Relaxed structures from a DFT study of these cases:
- V (Im-3m)
- pseudomorphic V on Ir(111)

They can include metastable forms and reference structures, such as a clean host or a free molecule. Learned potentials proposed many of the starting structures, and made any amorphous part.

Whole layers (Ir8V, net moment 1.2 μB), relaxed in r2SCAN+rVV10 with the first 2 atoms held:
9
Lattice="2.7111 0 0 1.3555 2.3478 0 0 0 37.5" pbc="T T F"
Ir 1.355 0.783 2
Ir 2.711 1.565 4.214
Ir 2.71 0 6.407
Ir 1.353 0.783 8.628
Ir 2.708 1.565 10.845
Ir 2.708 0.001 13.054
Ir 1.352 0.784 15.249
Ir 2.709 1.567 17.573
V 2.71 0.001 19.625

Whole layers (Ir8V, net moment 1.1 μB), relaxed in r2SCAN+rVV10 with the first 2 atoms held:
9
Lattice="2.7111 0 0 1.3555 2.3478 0 0 0 37.5" pbc="T T F"
Ir 1.355 0.783 2
Ir 2.711 1.565 4.214
Ir 0 0 6.407
Ir 1.356 0.783 8.63
Ir 2.711 1.566 10.845
Ir 0 0.001 13.055
Ir 1.356 0.783 15.259
Ir 2.712 1.566 17.548
V 1.356 0.784 19.588

Whole layers (Ir8V, net moment 0.7 μB), relaxed in PBEsol with the first 2 atoms held:
9
Lattice="2.7085 0 0 1.3542 2.3456 0 0 0 37.4648" pbc="T T F"
Ir 1.354 0.782 1.998
Ir 2.708 1.564 4.21
Ir 0 0 6.402
Ir 1.355 0.782 8.621
Ir 2.709 1.564 10.834
Ir 0 0 13.042
Ir 1.355 0.782 15.244
Ir 2.709 1.564 17.523
V 1.354 0.782 19.566

Whole layers (Ir8V, net moment 0.7 μB), relaxed in rev-vdW-DF2 with the first 2 atoms held:
9
Lattice="2.7288 0 0 1.3644 2.3632 0 0 0 37.7456" pbc="T T F"
Ir 1.364 0.788 2.013
Ir 2.729 1.575 4.241
Ir 1.364 2.363 6.449
Ir 1.364 0.787 8.685
Ir 2.728 1.575 10.915
Ir 1.364 2.362 13.139
Ir 1.364 0.786 15.356
Ir 2.728 1.574 17.658
V 1.363 0.786 19.71

Whole layers (Ir8V, net moment 0.9 μB), relaxed in RPBE with the first 2 atoms held:
9
Lattice="2.7481 0 0 1.374 2.3799 0 0 0 38.0126" pbc="T T F"
Ir 1.374 0.793 2.027
Ir 2.748 1.587 4.271
Ir 0 0 6.493
Ir 1.374 0.793 8.745
Ir 2.748 1.586 10.99
Ir 1.374 2.379 13.23
Ir 1.373 0.792 15.463
Ir 2.747 1.585 17.786
V 1.373 0.792 19.856

Whole layers (Ir8V2, net moment 1.1 μB), relaxed in r2SCAN+rVV10 with the first 2 atoms held:
10
Lattice="2.7111 0 0 1.3555 2.3478 0 0 0 37.5" pbc="T T F"
Ir 1.355 0.783 2
Ir 2.711 1.565 4.214
Ir 1.356 2.348 6.408
Ir 1.356 0.782 8.629
Ir 2.712 1.565 10.845
Ir 1.357 2.347 13.056
Ir 1.356 0.782 15.263
Ir 2.702 1.558 17.533
V 1.331 0.767 19.614
V 3.392 1.956 21.645

Whole layers (Ir8V2, net moment 1.1 μB), relaxed in r2SCAN+rVV10 with the first 2 atoms held:
10
Lattice="2.7111 0 0 1.3555 2.3478 0 0 0 37.5" pbc="T T F"
Ir 1.355 0.783 2
Ir 2.711 1.565 4.214
Ir 1.357 2.347 6.408
Ir 1.358 0.78 8.63
Ir 2.715 1.561 10.845
Ir 1.361 2.342 13.056
Ir 1.362 0.777 15.263
Ir 2.718 1.571 17.533
V 1.363 0.808 19.614
V 2.719 0.778 21.645

Whole layers (Ir8V2), relaxed in PBEsol with the first 2 atoms held:
10
Lattice="2.7085 0 0 1.3542 2.3456 0 0 0 37.4648" pbc="T T F"
Ir 1.354 0.782 1.998
Ir 2.708 1.564 4.21
Ir 0 0 6.402
Ir 1.354 0.782 8.621
Ir 2.709 1.564 10.834
Ir 0.002 0.001 13.043
Ir 1.355 0.782 15.248
Ir 2.698 1.557 17.509
V 1.335 0.77 19.59
V 3.382 1.952 21.599

Whole layers (Ir8V2), relaxed in rev-vdW-DF2 with the first 2 atoms held:
10
Lattice="2.7288 0 0 1.3644 2.3632 0 0 0 37.7456" pbc="T T F"
Ir 1.364 0.788 2.013
Ir 2.729 1.575 4.241
Ir 4.092 2.363 6.45
Ir 1.363 0.787 8.685
Ir 2.728 1.575 10.916
Ir 1.364 2.363 13.141
Ir 1.363 0.786 15.362
Ir 2.715 1.567 17.645
V 1.34 0.774 19.735
V 3.402 1.964 21.752

Whole layers (Ir8V2, net moment 0.5 μB), relaxed in RPBE with the first 2 atoms held:
10
Lattice="2.7481 0 0 1.374 2.3799 0 0 0 38.0126" pbc="T T F"
Ir 1.374 0.793 2.027
Ir 2.748 1.587 4.271
Ir 0 0 6.493
Ir 1.374 0.793 8.745
Ir 2.748 1.587 10.991
Ir 0.001 0 13.232
Ir 1.375 0.793 15.468
Ir 2.737 1.58 17.77
V 1.355 0.782 19.881
V 3.435 1.983 21.943

Whole layers (Ir8V3, net moment 1.2 μB), relaxed in r2SCAN+rVV10 with the first 2 atoms held:
11
Lattice="2.7111 0 0 1.3555 2.3478 0 0 0 37.5" pbc="T T F"
Ir 1.355 0.783 2
Ir 2.711 1.565 4.214
Ir 0 0 6.408
Ir 1.356 0.783 8.629
Ir 2.712 1.566 10.844
Ir 0.001 0 13.055
Ir 1.357 0.783 15.259
Ir 2.706 1.561 17.533
V 1.34 0.771 19.613
V 3.438 1.982 21.726
V 1.421 0.818 23.731

Whole layers (Ir8V3), relaxed in PBEsol with the first 2 atoms held:
11
Lattice="2.7085 0 0 1.3542 2.3456 0 0 0 37.4648" pbc="T T F"
Ir 1.354 0.782 1.998
Ir 2.708 1.564 4.21
Ir 0 0.001 6.402
Ir 1.355 0.782 8.62
Ir 2.71 1.565 10.834
Ir 0.001 0.001 13.042
Ir 1.356 0.783 15.246
Ir 2.705 1.562 17.511
V 1.348 0.778 19.589
V 3.425 1.977 21.684
V 1.4 0.808 23.647

Whole layers (Ir8V3), relaxed in rev-vdW-DF2 with the first 2 atoms held:
11
Lattice="2.7288 0 0 1.3644 2.3632 0 0 0 37.7456" pbc="T T F"
Ir 1.364 0.788 2.013
Ir 2.729 1.575 4.241
Ir 1.364 2.362 6.449
Ir 1.363 0.786 8.685
Ir 2.729 1.574 10.915
Ir 1.363 2.36 13.139
Ir 1.363 0.784 15.359
Ir 2.722 1.569 17.647
V 1.356 0.779 19.733
V 3.452 1.989 21.837
V 1.413 0.811 23.809

Whole layers (Ir8V3), relaxed in RPBE with the first 2 atoms held:
11
Lattice="2.7481 0 0 1.374 2.3799 0 0 0 38.0126" pbc="T T F"
Ir 1.374 0.793 2.027
Ir 2.748 1.587 4.271
Ir 0.001 0 6.493
Ir 1.374 0.794 8.745
Ir 2.75 1.588 10.991
Ir 0.001 0.001 13.231
Ir 1.376 0.794 15.466
Ir 2.744 1.584 17.773
V 1.368 0.789 19.881
V 3.485 2.01 22.036
V 1.431 0.824 24.07

Whole layers (Ir8V), relaxed in r2SCAN+rVV10 with the first 2 atoms held:
9
Lattice="2.7111 0 0 1.3555 2.3478 0 0 0 37.5" pbc="T T F"
Ir 1.355 0.783 2
Ir 2.711 1.565 4.214
Ir 0 0 6.407
Ir 1.356 0.783 8.631
Ir 2.711 1.565 10.844
Ir 0.001 0 13.039
Ir 1.357 0.784 15.338
V 2.713 1.567 17.451
Ir 0.003 0.001 19.468

Whole layers (Ir8V), relaxed in r2SCAN+rVV10 with the first 2 atoms held:
9
Lattice="2.7111 0 0 1.3555 2.3478 0 0 0 37.5" pbc="T T F"
Ir 1.355 0.783 2
Ir 2.711 1.565 4.214
Ir 0 0 6.407
Ir 1.356 0.783 8.631
Ir 2.712 1.566 10.843
Ir 0.001 0.001 13.037
Ir 1.358 0.784 15.335
V 2.714 1.567 17.446
Ir 1.358 0.784 19.457

Whole layers (Ir8V), relaxed in PBEsol with the first 2 atoms held:
9
Lattice="2.7085 0 0 1.3542 2.3456 0 0 0 37.4648" pbc="T T F"
Ir 1.354 0.782 1.998
Ir 2.708 1.564 4.21
Ir 0.001 0 6.402
Ir 1.355 0.783 8.623
Ir 2.71 1.565 10.834
Ir 0.002 0.001 13.028
Ir 1.357 0.784 15.318
V 2.712 1.566 17.429
Ir 1.357 0.784 19.43

Whole layers (Ir8V), relaxed in rev-vdW-DF2 with the first 2 atoms held:
9
Lattice="2.7288 0 0 1.3644 2.3632 0 0 0 37.7456" pbc="T T F"
Ir 1.364 0.788 2.013
Ir 2.729 1.575 4.241
Ir 0 0 6.449
Ir 1.365 0.788 8.687
Ir 2.729 1.576 10.913
Ir 0.001 0 13.123
Ir 1.366 0.789 15.438
V 2.732 1.577 17.555
Ir 1.367 0.789 19.567

Whole layers (Ir8V), relaxed in RPBE with the first 2 atoms held:
9
Lattice="2.7481 0 0 1.374 2.3799 0 0 0 38.0126" pbc="T T F"
Ir 1.374 0.793 2.027
Ir 2.748 1.587 4.271
Ir 4.12 2.379 6.493
Ir 1.371 0.791 8.747
Ir 2.744 1.584 10.99
Ir 4.117 2.377 13.215
Ir 1.367 0.789 15.547
V 2.741 1.583 17.687
Ir 1.367 0.789 19.72
